Relaxed surfaces of ZnGa3Au2 (P4/nmm)

Miller indices refer to the conventional cell with roughly a = 4.3 Å, c = 11.9 Å. A slab's termination, or an adsorbate's site, needn't be the most stable one. Unless it was free, the lattice is the bulk crystal's, which may come from another functional.

A (102) slab (12 Au, 18 Ga and 6 Zn atoms), relaxed in r2SCAN:
36
Lattice="4.3177 0 0 0 14.7956 0 0 0 23.0299" pbc="T T F"
Ga 1.079 0.539 6.949
Ga 3.238 4.256 7.138
Ga 1.079 7.871 7.432
Zn 3.238 11.609 7.744
Au 3.238 1.767 7.776
Au 1.079 5.392 8.056
Au 3.238 9.07 8.133
Au 1.079 12.976 8.065
Zn 1.079 10.412 8.729
Ga 1.079 2.9 8.809
Ga 3.238 14.188 8.848
Ga 3.238 6.595 8.991
Ga 3.238 1.743 10.479
Ga 1.079 5.397 10.71
Ga 1.079 12.913 10.656
Zn 3.238 9.056 10.772
Au 1.079 10.407 11.374
Au 1.079 2.873 11.485
Au 3.238 14.118 11.545
Au 3.238 6.584 11.656
Zn 1.079 7.935 12.258
Ga 3.238 11.595 12.32
Ga 3.238 4.078 12.374
Ga 1.079 0.452 12.551
Ga 1.079 10.396 14.039
Ga 1.079 2.804 14.182
Ga 3.238 14.091 14.221
Zn 3.238 6.579 14.301
Au 1.079 7.921 14.897
Au 3.238 4.015 14.965
Au 3.238 11.599 14.974
Au 1.079 0.428 15.254
Zn 1.079 5.383 15.286
Ga 3.238 9.12 15.598
Ga 1.079 12.736 15.892
Ga 3.238 1.657 16.081

A (101) slab (12 Au, 18 Ga and 6 Zn atoms), relaxed in r2SCAN:
36
Lattice="4.3177 0 0 0 12.7664 0 0 0 26.4358" pbc="T T F"
Ga 1.079 2.269 7.348
Au 3.238 3.695 7.705
Ga 1.079 5.119 8.051
Au 1.079 12.684 8.639
Zn 3.238 11.247 8.739
Ga 3.238 1.305 8.94
Ga 1.079 7.451 9.132
Au 3.238 8.819 9.639
Zn 1.079 10.295 9.952
Ga 3.238 4.017 10.269
Au 1.079 5.329 10.865
Ga 1.079 0.285 11.217
Ga 3.238 6.774 11.264
Au 3.238 1.722 11.598
Zn 3.238 9.43 12.235
Ga 1.079 3.121 12.254
Au 1.079 10.831 12.559
Ga 3.238 12.245 13.056
Ga 1.079 5.986 13.379
Au 3.238 7.401 13.876
Ga 3.238 2.344 14.181
Zn 1.079 8.801 14.201
Au 1.079 3.744 14.837
Ga 3.238 5.181 15.218
Ga 1.079 11.457 15.172
Au 3.238 0.136 15.571
Ga 1.079 1.448 16.167
Zn 3.238 7.937 16.484
Au 1.079 9.412 16.797
Ga 3.238 10.781 17.304
Ga 1.079 4.16 17.496
Zn 1.079 6.985 17.697
Au 3.238 5.548 17.797
Ga 3.238 0.346 18.385
Au 1.079 1.77 18.731
Ga 3.238 3.196 19.088

A (100) slab (12 Au, 18 Ga and 6 Zn atoms), relaxed in r2SCAN:
36
Lattice="4.3177 0 0 0 12.0141 0 0 0 25.0142" pbc="T T F"
Ga 3.238 8.806 6.784
Ga 3.238 6.293 7.039
Au 1.079 10.162 7.117
Ga 3.238 3.394 7.17
Au 1.079 4.817 7.178
Zn 3.238 11.462 7.659
Au 3.238 1.571 9.055
Zn 1.079 0.027 9.243
Ga 1.079 3.018 9.158
Ga 1.079 6.195 9.346
Au 3.238 7.696 9.439
Ga 1.079 9.102 9.418
Zn 3.238 0.072 11.214
Au 1.079 4.495 11.348
Ga 3.238 2.945 11.354
Ga 3.238 6.015 11.463
Au 1.079 10.655 11.512
Ga 3.238 9.161 11.621
Ga 1.079 2.854 13.393
Au 3.238 1.359 13.502
Ga 1.079 5.999 13.551
Au 3.238 7.519 13.666
Ga 1.079 9.069 13.66
Zn 1.079 11.943 13.8
Ga 3.238 2.912 15.596
Au 1.079 4.318 15.575
Ga 3.238 5.819 15.668
Zn 3.238 11.987 15.772
Ga 3.238 8.996 15.856
Au 1.079 10.443 15.959
Zn 1.079 0.552 17.355
Au 3.238 7.197 17.837
Ga 1.079 8.62 17.844
Au 3.238 1.852 17.897
Ga 1.079 5.721 17.976
Ga 1.079 3.208 18.231

A (201) slab (20 Au, 30 Ga and 10 Zn atoms), relaxed in r2SCAN:
60
Lattice="4.3177 0 0 0 24.4131 0 0 0 24.844" pbc="T T F"
Au 1.079 1.67 7.387
Ga 3.238 3.102 7.366
Zn 3.238 0.244 7.703
Ga 1.079 15.583 7.839
Au 3.238 17.047 7.939
Ga 3.238 5.609 7.978
Ga 1.079 18.467 8.022
Au 1.079 7.011 8.483
Ga 1.079 20.934 8.712
Ga 3.238 8.413 8.797
Au 3.238 22.359 8.915
Zn 1.079 23.84 8.989
Ga 3.238 14.922 9.547
Au 1.079 13.538 9.589
Ga 1.079 2.394 9.805
Zn 3.238 12.176 9.895
Au 3.238 3.784 10.1
Ga 1.079 5.25 10.326
Ga 3.238 17.695 10.469
Ga 1.079 8.426 10.767
Au 1.079 19.111 10.767
Ga 3.238 20.629 10.893
Au 3.238 9.894 10.957
Zn 1.079 11.368 11.331
Au 1.079 0.378 11.449
Zn 3.238 23.364 11.366
Ga 3.238 1.782 11.792
Ga 1.079 14.151 12.128
Au 3.238 15.605 12.165
Ga 3.238 5.027 12.404
Ga 1.079 17.095 12.44
Au 1.079 6.517 12.679
Ga 3.238 7.972 12.716
Ga 1.079 20.34 13.052
Au 3.238 21.744 13.395
Zn 3.238 10.754 13.513
Zn 1.079 23.171 13.478
Au 1.079 12.228 13.887
Ga 1.079 1.494 13.951
Au 3.238 3.011 14.077
Ga 3.238 13.697 14.077
Ga 1.079 4.428 14.375
Ga 3.238 16.872 14.518
Au 1.079 18.338 14.744
Zn 1.079 9.946 14.949
Ga 3.238 19.728 15.039
Ga 1.079 7.2 15.297
Au 3.238 8.585 15.255
Zn 3.238 22.695 15.855
Au 1.079 24.177 15.929
Ga 1.079 13.709 16.047
Ga 3.238 1.189 16.132
Au 3.238 15.111 16.361
Ga 3.238 3.656 16.822
Au 1.079 5.076 16.905
Ga 1.079 16.513 16.866
Ga 3.238 6.539 17.005
Zn 1.079 21.878 17.141
Ga 1.079 19.02 17.478
Au 3.238 20.453 17.457
